Relaxed structures: Fm-3m Au(110) on Ama2 Sr2SnS4(100)

6 cells of Au(110) on 2 of Sr2SnS4(100), with [1-1-1] along [001]; the film is strained by +2.5% and +2.1% in the plane and −2.6% along its normal. The learned potential PET-MAD placed the film on the substrate, for up to three pairs of terminations. DFT then relaxed up to 6 Å on each side of the interface, with the rest of the substrate held and the rest of the film rigid, and the same atoms of each slab alone.

The interface (48 Au, 32 S, 8 Sn and 16 Sr atoms), relaxed in r2SCAN+rVV10:
104
Lattice="4.1895 5.9473 0 -8.4424 5.9473 0 0 0 44.8" pbc="T T F"
Sr -4.183 11.736 7.138
S 1.395 6.453 7.314
S -5.47 6.173 7.428
S -2.026 7.355 8.971
Sn -4.41 7.521 9.111
Sn -2.212 1.814 9.232
S -2.569 4.146 9.205
S -4.806 9.914 9.241
S 0.215 1.629 9.255
Sr 0.517 4.479 9.383
Sr -5.493 4.103 9.638
S -5.092 6.593 11.245
S 1.192 6.664 11.238
Sr 0.012 0.019 11.71
Sr -2.135 6.019 11.674
S -0.506 3.337 12.271
S -2.632 9.284 12.271
Sr -2.451 2.074 14.221
Sn -5.993 4.462 14.221
Sn 0.323 4.461 14.221
S -3.642 4.895 14.221
S 2.674 4.895 14.221
S -7.079 6.631 14.221
S -0.763 6.631 14.221
Sr -4.577 8.021 14.221
S -0.506 3.337 16.171
S -2.632 9.284 16.171
Sr -2.129 5.944 16.719
Sr 4.187 5.943 16.719
S -5.13 6.594 17.268
S 1.186 6.594 17.268
S 0.185 1.514 19.218
Sn -2.224 1.807 19.218
S -2.607 4.166 19.218
Sr -5.664 4.338 19.218
Sr 0.652 4.338 19.218
S -1.941 7.461 19.218
Sn -4.35 7.754 19.218
S -4.733 10.113 19.218
S -5.164 6.581 21.17
S 1.225 6.584 21.166
Sr -2.123 5.918 21.696
Sr -8.349 6.001 21.786
S -0.316 3.277 22.136
S -2.724 9.356 22.206
Sr -4.889 8.087 23.863
S -3.727 4.636 23.957
Sr -2.325 1.987 24.051
Sn 0.457 4.511 24.055
S -0.667 6.638 24.109
S 2.77 4.986 24.273
Sn -1.891 10.206 24.321
S -6.987 6.4 24.949
S -0.465 3.263 25.884
S -2.865 8.654 25.933
Sr -2.332 5.713 26.233
Au -7.113 6.368 27.727
Au 2.763 5.351 27.947
Au -0.045 4.315 28.017
Au -4.4 7.415 28.01
Au -1.461 8.377 27.962
Au -2.954 3.271 28.094
Au -4.97 4.945 29.144
Au -0.764 1.822 29.22
Au 2.043 2.901 29.248
Au 0.572 6.762 29.158
Au -3.587 9.911 29.228
Au -2.212 5.883 29.32
Au -7.029 6.389 30.602
Au -0.052 4.375 30.735
Au 2.732 5.373 30.733
Au -1.411 8.409 30.708
Au -2.803 3.403 30.802
Au -4.209 7.427 30.758
Au -0.689 1.896 32.075
Au -4.945 4.935 32.056
Au -2.121 5.921 32.133
Au 0.672 6.882 32.077
Au -6.36 8.846 32.094
Au -3.533 9.903 32.086
Au -2.823 3.429 33.536
Au -0.019 4.42 33.536
Au 2.784 5.412 33.536
Au -7.044 6.403 33.536
Au -4.24 7.394 33.536
Au -1.437 8.385 33.536
Au -0.712 1.942 34.887
Au -4.934 4.915 34.887
Au -2.13 5.907 34.887
Au 0.674 6.898 34.887
Au -6.351 8.88 34.887
Au -3.548 9.871 34.887
Au -2.826 3.429 36.484
Au -0.023 4.42 36.484
Au 2.781 5.411 36.484
Au -7.047 6.403 36.484
Au -4.244 7.394 36.484
Au -1.44 8.385 36.484
Au -0.717 1.944 37.642
Au -4.938 4.917 37.642
Au -2.134 5.909 37.642
Au 0.669 6.9 37.642
Au -6.356 8.882 37.642
Au -3.552 9.873 37.642

The slab of Ama2 Sr2SnS4(100) alone (32 S, 8 Sn and 16 Sr atoms), relaxed in r2SCAN+rVV10:
56
Lattice="4.1895 5.9473 0 -8.4424 5.9473 0 0 0 33.6" pbc="T T F"
Sr -4.183 11.736 7.227
S 1.395 6.453 7.404
S -5.47 6.173 7.517
S -2.026 7.355 9.061
Sn -4.41 7.521 9.2
S 0.215 1.629 9.345
Sn -2.212 1.814 9.321
S -2.569 4.146 9.294
S -4.806 9.914 9.33
Sr 0.517 4.479 9.473
Sr -5.493 4.103 9.728
S -5.092 6.593 11.335
S 1.192 6.664 11.328
Sr 0.012 0.019 11.799
Sr -2.135 6.019 11.763
S -0.506 3.337 12.36
S -2.632 9.284 12.36
Sr -2.451 2.074 14.31
Sn -5.993 4.462 14.31
Sn 0.323 4.461 14.31
S -3.642 4.895 14.31
S 2.674 4.895 14.31
S -7.079 6.631 14.31
S -0.763 6.631 14.31
Sr -4.577 8.021 14.31
S -0.506 3.337 16.26
S -2.632 9.284 16.26
Sr -2.129 5.944 16.808
Sr 4.187 5.943 16.808
S -5.13 6.594 17.357
S 1.186 6.594 17.357
S 0.185 1.514 19.307
Sn -2.224 1.807 19.307
S -2.607 4.166 19.307
Sr -5.664 4.338 19.307
Sr 0.652 4.338 19.307
S -1.941 7.461 19.307
Sn -4.35 7.754 19.307
S -4.733 10.113 19.307
S -5.15 6.566 21.242
S 1.213 6.586 21.252
Sr -8.373 5.966 21.847
Sr -2.125 5.952 21.82
S -0.44 3.357 22.29
S -2.652 9.303 22.276
Sr -4.863 8.098 23.884
Sr -2.266 1.995 24.164
Sn 0.328 4.481 24.288
S -3.803 4.746 24.29
S 2.647 4.926 24.328
S -0.668 6.701 24.264
Sn -2.004 10.265 24.402
S -7.149 6.506 24.556
S -2.913 8.809 26.084
S -0.7 3.501 26.214
Sr -2.288 5.957 26.401

The strained slab of Fm-3m Au(110) alone (48 Au atoms), relaxed in r2SCAN+rVV10:
48
Lattice="4.1895 5.9473 0 -8.4424 5.9473 0 0 0 23.04" pbc="T T F"
Au -2.877 3.398 6.701
Au -0.06 4.38 6.701
Au 2.751 5.385 6.695
Au -7.096 6.391 6.7
Au -4.274 7.373 6.702
Au -1.479 8.355 6.7
Au -0.762 1.915 7.881
Au -4.977 4.897 7.862
Au -2.167 5.874 7.87
Au 0.633 6.861 7.86
Au -6.38 8.857 7.875
Au -3.577 9.851 7.872
Au -2.838 3.4 9.46
Au -0.039 4.393 9.46
Au 2.768 5.38 9.457
Au -7.051 6.373 9.459
Au -4.251 7.368 9.46
Au -1.447 8.361 9.459
Au -0.721 1.911 10.779
Au -4.938 4.891 10.778
Au -2.14 5.885 10.779
Au 0.665 6.872 10.775
Au -6.362 8.856 10.778
Au -3.556 9.849 10.779
Au -2.827 3.412 12.257
Au -0.023 4.404 12.257
Au 2.78 5.395 12.257
Au -7.048 6.386 12.257
Au -4.245 7.377 12.257
Au -1.441 8.368 12.257
Au -0.717 1.925 13.608
Au -4.938 4.899 13.608
Au -2.134 5.89 13.608
Au 0.669 6.881 13.608
Au -6.356 8.863 13.608
Au -3.552 9.854 13.608
Au -2.83 3.412 15.206
Au -0.027 4.403 15.206
Au 2.777 5.394 15.206
Au -7.052 6.386 15.206
Au -4.248 7.377 15.206
Au -1.445 8.368 15.206
Au -0.721 1.927 16.364
Au -4.942 4.9 16.364
Au -2.139 5.892 16.364
Au 0.665 6.883 16.364
Au -6.36 8.865 16.364
Au -3.556 9.856 16.364
